Relaxed structures from a DFT study of an O vacancy near the interface of amorphous Al2O3 on amorphous InGaZn4O7

They can include metastable forms and reference structures, such as a clean host or a free molecule. Learned potentials proposed many of the starting structures, and made any amorphous part.

A reaction's end (Al52Ga11H2In11O154Zn44, charge +2), relaxed in r2SCAN:
274
Lattice="11 0 0 0 11 0 0 0 25.5228" pbc="T T T"
Zn 0.535 1.274 0.148
Al 3.613 1.316 0.053
Zn 3.544 4.372 0.08
O 5.573 3.916 0.2
O 8.524 7.662 0.23
Zn 4.898 9.181 0.202
Al 10.708 4.519 0.285
H 5.274 6.792 0.44
Zn 2.194 6.949 0.42
Zn 10.518 7.905 0.361
Ga 6.679 0.427 0.537
In 7.564 5.568 0.6
O 6.873 9.594 0.628
O 3.155 8.869 0.783
H 5.332 7.028 1.157
Zn 8.681 2.174 1.472
O 2.786 5.484 1.458
O 3.986 1.838 1.7
O 10.484 1.51 1.822
O 6.891 1.265 2.146
O 7.843 3.815 2.082
O 10.751 4.402 2.062
O 0.9 7.66 2.059
In 7.845 8.431 2.133
In 5.747 3.13 2.268
O 7.636 6.408 2.536
Zn 2.39 8.961 2.619
Zn 1.048 5.741 2.697
Zn 3.819 6.285 2.816
Zn 10.781 10.899 2.823
O 9.584 9.361 2.871
Ga 3.073 0.974 3.084
O 1.705 10.701 3.08
Zn 0.341 2.778 3.152
O 4.952 4.854 3.272
In 8.92 4.838 3.588
O 3.79 7.974 3.648
O 6.982 9.544 3.635
Zn 10.683 7.93 3.658
O 2.194 2.468 3.806
O 4.428 0.009 3.857
Zn 6.329 0.62 3.916
O 10.432 6.099 4.284
O 5.58 2.539 4.392
O 2.188 5.519 4.394
Zn 5.304 8.961 4.5
Ga 8.651 9.99 4.583
O 10.223 3.31 4.723
In 3.516 3.797 4.728
Zn 5.901 5.758 4.697
O 10.263 0.106 4.794
O 0.984 8.427 5.016
Zn 2.639 7.37 5.191
Zn 1.007 10.372 5.34
O 7.692 0.372 5.396
O 7.746 5.204 5.359
O 9.065 8.362 5.412
In 0.485 4.827 5.63
O 6.215 7.411 5.63
Zn 4.3 0.52 5.744
Zn 9.471 1.622 5.883
O 4.786 4.712 6.052
Ga 7.943 6.99 6.077
O 2.459 0.284 6.226
In 6.471 3.269 6.233
O 5.094 9.798 6.23
O 1.942 3.633 6.621
In 10.706 8.019 6.758
O 3.268 7.799 6.931
Zn 1.562 1.718 7.038
Zn 6.65 10.836 6.974
O 5.406 1.493 7.052
O 8.204 2.477 7.128
O 0.539 6.159 7.322
Zn 5.309 8.238 7.363
O 0.725 9.625 7.466
Zn 2.77 9.652 7.499
O 10.734 1.566 7.557
O 8.85 7.152 7.729
Zn 4.697 5.17 7.936
Zn 2.315 6.787 8.237
O 6.219 4.025 8.265
O 6.754 9.592 8.439
Zn 9.718 2.932 8.513
Ga 2.006 3.872 8.511
Zn 4.258 1.226 8.604
O 5.624 6.768 8.568
Zn 0.055 10.972 8.679
Zn 7.02 2.345 8.805
O 2.577 2.155 8.885
Zn 10.24 5.763 8.935
O 3.861 10.338 8.948
O 3.139 5.17 9.101
Zn 7.206 5.566 9.062
O 8.798 4.515 9.314
O 0.411 4.072 9.37
In 8.327 8.585 9.371
O 9.558 10.217 9.694
O 2.288 7.803 9.809
O 5.729 1.387 9.955
O 8.594 2.075 10.062
Zn 5.678 10.253 10.097
O 10.402 7.194 10.228
O 1.178 0.024 10.279
Zn 5.49 7.296 10.423
O 7.509 7.041 10.487
In 2.838 9.636 10.718
Ga 8.577 0.411 10.83
In 2.174 1.735 10.997
Ga 1.047 7.306 11.046
Ga 8.452 3.69 11.119
Zn 3.461 5.134 11.234
O 7.277 10.219 11.239
O 6.623 3.953 11.296
O 4.753 8.859 11.259
Ga 5.433 2.512 11.38
Zn 0.433 4.418 11.352
O 3.728 3.217 11.483
Zn 10.807 10.052 11.451
O 3.519 0.341 11.8
O 9.633 4.954 11.825
Zn 8.993 6.933 11.783
O 1.699 5.807 12.009
O 4.933 6.149 11.955
O 1.196 8.843 12.046
O 0.724 2.689 12.144
O 9.743 0.447 12.231
O 9.425 8.653 12.632
Zn 6.476 5.322 12.765
O 8.451 2.67 12.859
Zn 4.737 7.85 13
Zn 7.768 9.578 13.015
O 5.671 1.626 13.09
Ga 10.189 2.022 13.152
Al 4.152 0.542 13.405
O 8.017 6.229 13.603
Zn 0.019 8.588 13.7
Zn 9.677 5.271 13.796
O 3.004 7.539 13.863
Zn 4.317 3.288 14.048
Al 1.999 6.082 14.015
Ga 7.117 2.433 14.101
Zn 1.593 2.682 14.141
O 6.358 8.316 14.084
O 2.717 4.436 14.199
O 0.211 6.663 14.204
O 3.228 1.679 14.272
O 6.183 4.08 14.31
O 4.237 9.98 14.307
O 0.245 1.232 14.385
O 10.502 3.697 14.382
O 7.219 10.637 14.57
O 1.245 9.618 14.84
Al 2.866 8.922 14.934
Al 7.582 7.309 14.965
Al 5.798 9.756 15.223
Al 0.373 10.997 15.547
O 7.809 1.888 15.738
O 9.063 7.814 15.829
Al 8.136 0.178 15.948
O 9.718 10.412 15.936
Al 5.89 4.772 16.044
O 4.346 5.702 15.989
O 1.811 6.013 15.966
Al 0.168 6.71 16.037
O 4.59 3.254 16.138
Al 10.747 3.759 16.102
Al 2.955 4.447 16.124
O 1.488 3.258 16.239
O 6.836 6.361 16.225
O 5.333 0.158 16.509
O 10.092 5.403 16.559
O 3.197 8.41 16.581
O 6.372 8.888 16.67
O 7.386 4.138 16.968
Al 9.734 8.963 16.963
O 0.889 0.532 17.061
Al 4.829 1.776 17.071
O 0.33 8.182 17.063
O 9.848 2.841 17.235
Al 3.512 6.501 17.391
Al 1.603 1.998 17.511
Al 7.955 2.516 17.51
Al 8.53 5.366 17.51
O 7.738 0.011 17.7
Al 6.425 7.452 17.781
Al 1.921 8.642 17.808
O 3.273 1.53 17.906
O 3.063 4.733 17.909
Al 6.078 10.233 17.927
O 6.158 2.313 18.183
O 5.022 6.559 18.426
O 7.782 6.594 18.561
O 2.419 7.195 18.622
O 9.473 9.418 18.669
O 2.195 10.022 18.828
O 1.086 2.932 18.919
O 8.774 1.891 19.095
Al 10.186 3.06 19.091
O 9.171 4.566 19.071
O 5.993 8.821 19.058
Al 8.94 0.13 19.223
Al 3.306 0.334 19.212
O 5.066 0.117 19.255
Al 2.501 4.174 19.451
Al 5.729 3.091 19.687
O 6.446 4.679 20.039
O 3.93 3.097 20.076
O 1.139 5.277 20.072
Al 8.178 5.602 20.125
Al 5.186 5.92 20.062
Al 9.987 8.491 20.07
O 0.714 8.388 20.168
O 10.673 0.229 20.269
Al 2.016 6.949 20.327
Al 1.182 10.121 20.41
O 9.325 6.975 20.476
Al 5.033 8.632 20.538
O 3.57 5.57 20.637
O 7.757 10.803 20.553
Al 6.093 0.336 20.74
O 2.461 0.4 20.781
O 10.515 3.005 20.95
O 3.31 8.328 20.982
O 5.885 2.039 21.11
O 5.848 7.151 21.181
Al 0.583 4.323 21.41
O 5.311 10 21.602
Al 10.739 1.401 21.669
O 9.498 9.173 21.667
Al 4.242 2.61 21.812
O 2.206 3.725 22.041
O 8.359 5.485 22.008
O 1.833 6.626 22.147
Al 9.029 7.228 22.197
Al 8.366 10.47 22.233
O 0.955 10.039 22.366
Al 3.283 5.314 22.498
Al 2.352 0.29 22.566
O 9.244 1.087 22.563
Al 2.966 8.044 22.749
O 3.971 1.127 22.781
O 4.714 4.056 22.797
O 1.081 1.585 22.929
O 10.801 4.791 22.947
O 6.824 0.315 23.038
O 7.635 7.82 23.041
Al 5.951 7.191 23.056
O 4.203 6.802 23.169
Al 8.988 4.494 23.274
O 10.429 7.469 23.289
Al 10.573 9.294 23.331
Al 5.08 10.599 23.294
O 7.539 3.334 23.409
O 3.269 9.819 23.486
Al 7.903 1.621 23.582
Al 0.822 6.329 23.656
Al 1.689 3.221 23.762
O 8.897 9.885 23.918
Al 6.023 4.179 23.976
O 5.767 8.861 24.037
O 2.28 5.058 24.093
O 6.472 5.861 24.264
O 1.935 7.839 24.253
Al 7.664 8.79 24.551
O 3.086 2.719 24.753
Al 2.064 9.554 24.975
O 5.032 0.295 25.137
O 0.433 3.105 25.074
O 9.1 4.644 25.06
O 0.252 9.551 25.052
O 8.033 1.401 25.309
O 0.309 6.126 25.424
O 2.173 0.297 25.486

A reaction's end (Al52Ga11H2In11O154Zn44, charge +2), relaxed in HSE06:
274
Lattice="11 0 0 0 11 0 0 0 25.5228" pbc="T T T"
Al 3.636 1.327 0.015
Zn 3.515 4.392 0.087
Zn 0.557 1.312 0.197
O 5.733 4.061 0.197
O 8.509 7.621 0.218
Al 10.738 4.558 0.327
Zn 5.001 8.762 0.313
Zn 2.193 7.037 0.426
Zn 10.514 7.896 0.351
Ga 6.641 0.409 0.525
O 6.93 9.601 0.606
In 7.623 5.496 0.741
O 3.157 8.91 0.749
H 5.493 7.23 1.127
O 2.978 5.619 1.419
Zn 8.667 2.112 1.497
O 4.014 1.884 1.655
O 10.487 1.505 1.844
O 6.868 1.268 2.125
O 7.905 3.793 2.143
O 10.849 4.497 2.109
O 0.934 7.615 2.074
In 7.863 8.425 2.119
In 5.782 3.146 2.293
Zn 4.444 6.554 2.326
Zn 1.345 5.704 2.623
O 7.83 6.408 2.59
Zn 2.438 8.959 2.629
Zn 10.817 10.857 2.838
O 9.615 9.294 2.893
O 1.746 10.729 2.926
Ga 3.087 1.002 3.037
Zn 0.342 2.795 3.16
O 4.972 4.919 3.212
Zn 10.72 7.814 3.633
O 3.851 7.927 3.592
O 6.998 9.543 3.598
O 2.223 2.505 3.748
In 8.947 4.832 3.693
O 4.418 0.059 3.853
Zn 6.312 0.64 3.917
O 5.587 2.59 4.362
O 2.091 5.482 4.432
Zn 5.335 8.935 4.474
In 3.52 3.878 4.608
Ga 8.645 9.985 4.572
O 10.226 3.323 4.717
O 10.229 6.197 4.654
O 10.254 0.106 4.773
Zn 5.842 5.733 4.752
O 1.01 8.412 4.97
Zn 2.69 7.334 5.104
O 7.684 0.381 5.361
O 7.67 5.141 5.376
O 8.992 8.458 5.546
Zn 0.902 10.317 5.465
O 6.234 7.397 5.608
In 0.475 4.81 5.677
Zn 4.225 0.454 5.752
Zn 9.433 1.591 5.904
O 4.72 4.679 6.045
Ga 7.964 6.947 6.026
In 6.43 3.24 6.239
O 5.116 9.778 6.193
O 2.395 0.238 6.265
O 1.875 3.607 6.672
In 10.703 7.894 6.659
O 3.248 7.774 6.89
Zn 6.63 10.847 6.949
O 5.354 1.476 7.015
Zn 1.544 1.706 7.079
O 8.163 2.446 7.139
Zn 5.292 8.22 7.325
O 0.549 6.126 7.382
O 0.649 9.526 7.45
Zn 2.716 9.597 7.523
O 10.701 1.503 7.568
O 8.81 7.049 7.716
Zn 4.687 5.165 7.94
O 6.221 4.042 8.235
Zn 2.317 6.782 8.236
O 6.761 9.624 8.444
Zn 9.703 2.878 8.539
Ga 1.987 3.863 8.539
Zn 4.241 1.202 8.595
O 5.621 6.772 8.551
Zn 0.018 10.891 8.675
Zn 7.005 2.38 8.836
O 2.566 2.147 8.912
O 3.841 10.314 8.935
Zn 7.256 5.6 8.966
Zn 10.254 5.72 8.978
O 3.13 5.156 9.107
O 8.787 4.483 9.329
In 8.329 8.552 9.25
O 0.405 4.029 9.42
O 9.517 10.168 9.717
O 2.292 7.807 9.807
O 5.696 1.402 9.946
O 8.578 2.059 10.082
Zn 5.694 10.253 10.105
O 10.431 7.151 10.259
O 1.175 10.992 10.257
O 7.533 7.074 10.442
Zn 5.516 7.287 10.418
In 2.845 9.63 10.715
Ga 8.573 0.398 10.851
In 2.15 1.709 10.997
Ga 8.439 3.679 11.129
Ga 1.075 7.291 11.054
Zn 3.473 5.114 11.249
O 4.752 8.851 11.246
O 6.615 3.912 11.335
O 7.215 10.33 11.33
Ga 5.411 2.488 11.397
Zn 0.426 4.407 11.397
Zn 10.799 10.01 11.432
O 3.711 3.196 11.502
O 3.485 0.33 11.824
O 9.615 4.937 11.841
Zn 8.991 6.949 11.761
O 1.711 5.798 12.029
O 4.948 6.149 11.954
O 1.204 8.829 12.049
O 9.784 0.444 12.206
O 0.734 2.667 12.171
O 9.423 8.655 12.652
Zn 6.473 5.302 12.782
O 8.454 2.642 12.884
Zn 4.737 7.855 12.991
Zn 7.766 9.585 13.028
O 5.64 1.633 13.121
Ga 10.19 2 13.156
Al 4.127 0.544 13.422
O 8.008 6.237 13.609
Zn 0.032 8.578 13.703
Zn 9.671 5.28 13.802
O 3.01 7.546 13.881
Al 2.011 6.087 14.033
Ga 7.113 2.42 14.115
Zn 4.309 3.272 14.072
O 6.357 8.329 14.094
Zn 1.578 2.682 14.157
O 2.715 4.44 14.225
O 0.226 6.66 14.232
O 3.207 1.672 14.298
O 6.184 4.067 14.334
O 4.234 9.99 14.332
O 0.207 1.246 14.434
O 10.509 3.714 14.398
O 7.22 10.652 14.595
Al 2.862 8.93 14.945
O 1.242 9.627 14.857
Al 7.579 7.316 14.969
Al 5.804 9.763 15.229
Al 0.366 10.999 15.571
O 7.797 1.89 15.766
O 9.055 7.812 15.845
Al 8.13 0.183 15.974
O 4.348 5.698 15.986
O 1.831 6.032 15.995
O 9.711 10.416 15.969
Al 10.746 3.764 16.112
Al 2.961 4.446 16.13
Al 5.889 4.774 16.052
Al 0.18 6.709 16.057
O 4.587 3.255 16.161
O 6.832 6.365 16.228
O 1.485 3.268 16.26
O 5.327 0.167 16.542
O 10.1 5.41 16.586
O 3.188 8.416 16.591
O 6.391 8.905 16.67
O 7.38 4.147 16.991
Al 9.725 8.958 16.973
O 0.897 0.536 17.078
Al 4.829 1.786 17.097
O 0.323 8.185 17.078
O 9.842 2.862 17.253
Al 3.49 6.515 17.363
Al 1.605 2.003 17.52
Al 7.951 2.524 17.525
Al 8.533 5.367 17.525
O 7.735 0.023 17.724
Al 6.424 7.459 17.764
Al 1.914 8.65 17.814
O 3.274 1.536 17.933
O 3.07 4.745 17.909
Al 6.081 10.25 17.938
O 6.153 2.322 18.212
O 5.01 6.579 18.399
O 7.771 6.594 18.568
O 2.411 7.199 18.62
O 9.463 9.416 18.679
O 2.196 10.022 18.843
O 1.086 2.94 18.927
O 5.983 8.831 19.032
O 8.778 1.895 19.102
Al 10.182 3.066 19.096
O 9.165 4.572 19.095
Al 8.93 0.132 19.23
Al 3.3 0.338 19.229
O 5.056 0.1 19.316
Al 2.5 4.173 19.43
Al 5.725 3.109 19.708
Al 5.183 5.955 20.027
O 3.929 3.129 20.074
O 6.438 4.707 20.062
O 1.163 5.269 20.084
Al 8.169 5.611 20.133
Al 9.981 8.489 20.073
O 0.707 8.391 20.177
O 10.662 0.226 20.275
Al 2.023 6.954 20.32
Al 1.172 10.126 20.414
O 9.309 6.977 20.489
Al 4.994 8.699 20.48
O 3.59 5.605 20.643
O 7.752 10.811 20.565
O 2.436 0.415 20.786
Al 6.093 0.352 20.813
O 10.527 3.003 20.956
O 3.293 8.358 20.962
O 5.863 2.065 21.131
O 5.837 7.218 21.115
Al 0.624 4.294 21.407
O 5.317 9.979 21.64
Al 10.75 1.395 21.671
O 9.497 9.163 21.674
Al 4.196 2.641 21.812
O 2.26 3.717 22.042
O 8.369 5.498 22.061
O 1.848 6.639 22.134
Al 9.039 7.243 22.207
Al 8.383 10.474 22.23
O 0.935 10.073 22.373
Al 3.3 5.346 22.479
Al 2.342 0.315 22.574
O 9.261 1.084 22.574
Al 2.953 8.082 22.724
O 3.955 1.149 22.772
O 4.741 4.074 22.803
O 1.08 1.626 22.93
Al 5.923 7.373 22.912
O 6.831 0.328 23.002
O 10.853 4.768 22.95
O 7.632 7.829 23.038
O 4.221 6.856 23.146
Al 9.066 4.496 23.281
O 10.439 7.465 23.291
Al 10.585 9.295 23.343
Al 5.063 10.6 23.338
O 7.597 3.345 23.415
O 3.261 9.838 23.457
Al 7.92 1.608 23.587
Al 0.857 6.346 23.651
Al 1.704 3.249 23.767
Al 6.073 4.127 23.933
O 8.906 9.881 23.914
O 5.763 8.876 24.048
O 2.308 5.084 24.068
O 6.347 5.943 24.214
O 1.941 7.863 24.219
Al 7.677 8.792 24.564
O 3.134 2.765 24.743
H 5.541 6.105 24.728
Al 2.088 9.587 24.956
O 5.052 0.353 25.089
O 0.483 3.153 25.119
O 9.12 4.682 25.075
O 0.268 9.537 25.057
O 8.005 1.401 25.307
O 2.175 0.347 25.4
O 0.348 6.14 25.412

A reaction's end (Al52Ga11H2In11O154Zn44, charge +2), relaxed in HSE06:
274
Lattice="11 0 0 0 11 0 0 0 25.5228" pbc="T T T"
Al 3.615 1.316 0.032
Zn 0.54 1.283 0.14
Zn 3.548 4.373 0.07
O 5.574 3.915 0.196
O 8.533 7.683 0.212
Zn 4.898 9.192 0.175
Al 10.726 4.524 0.265
Zn 10.522 7.907 0.32
H 5.305 6.804 0.432
Zn 2.191 6.966 0.413
Ga 6.679 0.431 0.521
In 7.597 5.583 0.581
O 6.876 9.6 0.613
O 3.155 8.877 0.759
H 5.373 7.051 1.144
O 2.803 5.503 1.441
Zn 8.681 2.177 1.456
O 3.991 1.835 1.679
O 10.487 1.509 1.815
O 10.772 4.405 2.038
O 6.886 1.272 2.126
O 7.855 3.826 2.075
O 0.91 7.662 2.051
In 7.859 8.443 2.107
In 5.765 3.139 2.256
O 7.683 6.422 2.493
Zn 2.399 8.974 2.597
Zn 1.06 5.745 2.682
Zn 3.835 6.292 2.801
Zn 10.789 10.902 2.826
O 9.583 9.361 2.868
O 1.716 10.715 3.046
Ga 3.078 0.984 3.066
Zn 0.34 2.788 3.141
O 4.951 4.854 3.271
In 8.926 4.85 3.576
Zn 10.693 7.929 3.642
O 3.784 7.976 3.643
O 6.987 9.529 3.612
O 2.211 2.479 3.794
O 4.423 0.037 3.864
Zn 6.322 0.634 3.907
O 10.446 6.093 4.262
O 5.615 2.56 4.37
O 2.19 5.515 4.395
Zn 5.324 8.939 4.489
Ga 8.642 9.984 4.568
O 10.228 3.324 4.713
In 3.519 3.809 4.695
Zn 5.905 5.707 4.733
O 10.247 0.106 4.786
O 0.965 8.426 5.024
Zn 2.63 7.387 5.182
O 7.769 5.225 5.336
O 7.683 0.355 5.385
O 9.055 8.361 5.406
Zn 0.957 10.36 5.385
In 0.488 4.828 5.615
O 6.198 7.388 5.63
Zn 4.244 0.455 5.757
Zn 9.453 1.618 5.889
O 4.772 4.664 6.056
Ga 7.933 6.994 6.053
In 6.43 3.208 6.249
O 5.106 9.774 6.214
O 2.411 0.263 6.264
O 1.906 3.636 6.638
In 10.684 7.99 6.741
O 3.235 7.803 6.939
O 5.356 1.471 7.036
Zn 6.626 10.835 6.965
Zn 1.544 1.729 7.056
O 8.17 2.453 7.136
O 0.51 6.149 7.312
Zn 5.277 8.223 7.356
O 0.662 9.597 7.477
Zn 2.705 9.635 7.548
O 10.711 1.551 7.569
O 8.823 7.164 7.715
Zn 4.694 5.16 7.943
Zn 2.293 6.783 8.248
O 6.221 4.029 8.252
Zn 9.698 2.914 8.529
Ga 1.987 3.873 8.523
O 6.739 9.617 8.459
Zn 4.238 1.218 8.614
O 5.618 6.766 8.572
Zn 0.021 10.954 8.695
Zn 7.012 2.373 8.845
O 2.557 2.16 8.901
Zn 7.218 5.582 9.033
Zn 10.242 5.749 8.961
O 3.835 10.334 8.959
O 3.125 5.168 9.092
O 8.786 4.508 9.328
In 8.304 8.589 9.328
O 0.403 4.071 9.393
O 9.524 10.201 9.717
O 2.272 7.818 9.811
O 5.705 1.402 9.961
O 8.583 2.075 10.087
Zn 5.674 10.265 10.122
O 1.172 0.015 10.28
O 10.421 7.168 10.253
Zn 5.498 7.294 10.433
O 7.519 7.069 10.47
In 2.832 9.637 10.732
Ga 8.572 0.413 10.857
In 2.16 1.722 11.005
Ga 8.442 3.688 11.141
Ga 1.06 7.301 11.063
O 6.617 3.931 11.329
Zn 3.463 5.122 11.266
O 4.74 8.857 11.259
O 7.244 10.281 11.297
Ga 5.415 2.502 11.404
Zn 0.424 4.416 11.381
O 3.714 3.205 11.479
Zn 10.796 10.031 11.45
O 3.499 0.339 11.822
O 9.619 4.948 11.844
Zn 8.991 6.946 11.778
O 1.703 5.805 12.026
O 4.94 6.152 11.966
O 1.199 8.84 12.055
O 9.766 0.455 12.226
O 0.729 2.681 12.158
O 9.43 8.66 12.646
Zn 6.472 5.312 12.792
O 8.454 2.659 12.886
Zn 4.73 7.859 13.007
Zn 7.769 9.581 13.034
O 5.654 1.632 13.116
Ga 10.194 2.016 13.164
Al 4.137 0.544 13.422
O 8.01 6.24 13.618
Zn 0.03 8.585 13.716
Zn 9.675 5.284 13.814
O 3.003 7.546 13.886
Al 2.009 6.086 14.045
Ga 7.118 2.426 14.121
Zn 4.317 3.274 14.099
O 6.354 8.326 14.096
Zn 1.587 2.688 14.161
O 2.724 4.442 14.223
O 0.223 6.666 14.232
O 3.216 1.677 14.287
O 6.184 4.07 14.336
O 4.233 9.986 14.328
O 0.23 1.243 14.416
O 10.514 3.711 14.395
O 7.222 10.639 14.596
O 1.245 9.631 14.861
Al 7.57 7.316 14.981
Al 2.862 8.929 14.956
Al 5.799 9.762 15.237
Al 0.372 0.008 15.571
O 7.808 1.884 15.761
O 9.042 7.826 15.847
Al 8.132 0.176 15.974
O 4.346 5.695 16.007
O 1.822 6.015 15.989
O 9.719 10.419 15.959
Al 10.756 3.769 16.111
Al 2.959 4.448 16.146
Al 5.891 4.771 16.062
Al 0.184 6.707 16.059
O 4.595 3.251 16.168
O 6.823 6.364 16.233
O 1.492 3.267 16.258
O 5.34 0.162 16.526
O 10.096 5.412 16.571
O 3.188 8.409 16.596
O 6.357 8.885 16.68
O 7.391 4.146 16.976
Al 9.731 8.963 16.971
O 0.891 0.55 17.078
Al 4.84 1.774 17.101
O 0.325 8.181 17.072
O 9.85 2.867 17.245
Al 3.509 6.5 17.401
Al 1.611 2.01 17.528
Al 7.965 2.53 17.519
Al 8.54 5.363 17.524
O 7.738 10.993 17.717
Al 6.423 7.45 17.787
Al 1.915 8.637 17.821
O 3.277 1.53 17.922
O 3.069 4.735 17.925
Al 6.08 10.227 17.936
O 6.171 2.321 18.2
O 5.018 6.568 18.436
O 7.78 6.589 18.563
O 2.414 7.191 18.628
O 9.483 9.42 18.676
O 2.194 10.019 18.831
O 1.091 2.942 18.931
O 8.789 1.885 19.084
Al 10.191 3.064 19.095
O 9.169 4.567 19.084
O 6 8.82 19.065
Al 8.944 0.127 19.224
Al 3.307 0.325 19.214
O 5.068 0.116 19.256
Al 2.51 4.181 19.467
Al 5.734 3.098 19.699
O 6.446 4.686 20.047
O 3.94 3.105 20.084
O 1.147 5.279 20.079
Al 8.177 5.609 20.128
Al 5.188 5.925 20.067
Al 9.994 8.495 20.074
O 0.72 8.391 20.172
O 10.675 0.228 20.271
Al 2.025 6.948 20.332
Al 1.182 10.125 20.412
O 9.317 6.987 20.474
Al 5.042 8.631 20.54
O 3.576 5.57 20.64
O 7.762 10.81 20.554
Al 6.098 0.34 20.738
O 2.463 0.397 20.778
O 10.519 3.005 20.95
O 3.322 8.322 20.979
O 5.886 2.04 21.113
O 5.853 7.153 21.185
Al 0.592 4.316 21.407
O 5.316 10.005 21.595
Al 10.745 1.4 21.665
O 9.502 9.178 21.667
Al 4.246 2.615 21.816
O 2.217 3.725 22.033
O 8.371 5.488 22.005
O 1.846 6.626 22.143
Al 9.034 7.23 22.195
Al 8.375 10.481 22.228
O 0.955 10.052 22.361
Al 3.288 5.314 22.495
Al 2.353 0.296 22.561
O 9.249 1.093 22.56
Al 2.98 8.04 22.741
O 3.972 1.129 22.775
O 4.722 4.056 22.803
O 1.087 1.593 22.914
O 10.809 4.791 22.939
O 6.829 0.32 23.026
O 7.642 7.815 23.04
Al 5.959 7.191 23.055
O 4.213 6.798 23.168
Al 8.999 4.497 23.266
O 10.438 7.471 23.277
Al 10.578 9.296 23.315
Al 5.082 10.604 23.279
O 7.549 3.342 23.409
O 3.275 9.819 23.469
Al 7.905 1.626 23.57
Al 0.833 6.329 23.642
Al 1.695 3.225 23.75
O 8.901 9.89 23.905
Al 6.032 4.184 23.98
O 5.776 8.865 24.02
O 2.284 5.059 24.082
O 1.942 7.843 24.234
O 6.481 5.863 24.273
Al 7.667 8.799 24.536
O 3.083 2.721 24.745
Al 2.067 9.558 24.949
O 9.115 4.652 25.048
O 0.259 9.551 25.029
O 5.035 0.295 25.122
O 0.438 3.109 25.056
O 8.029 1.403 25.294
O 0.317 6.132 25.407
O 2.175 0.301 25.451
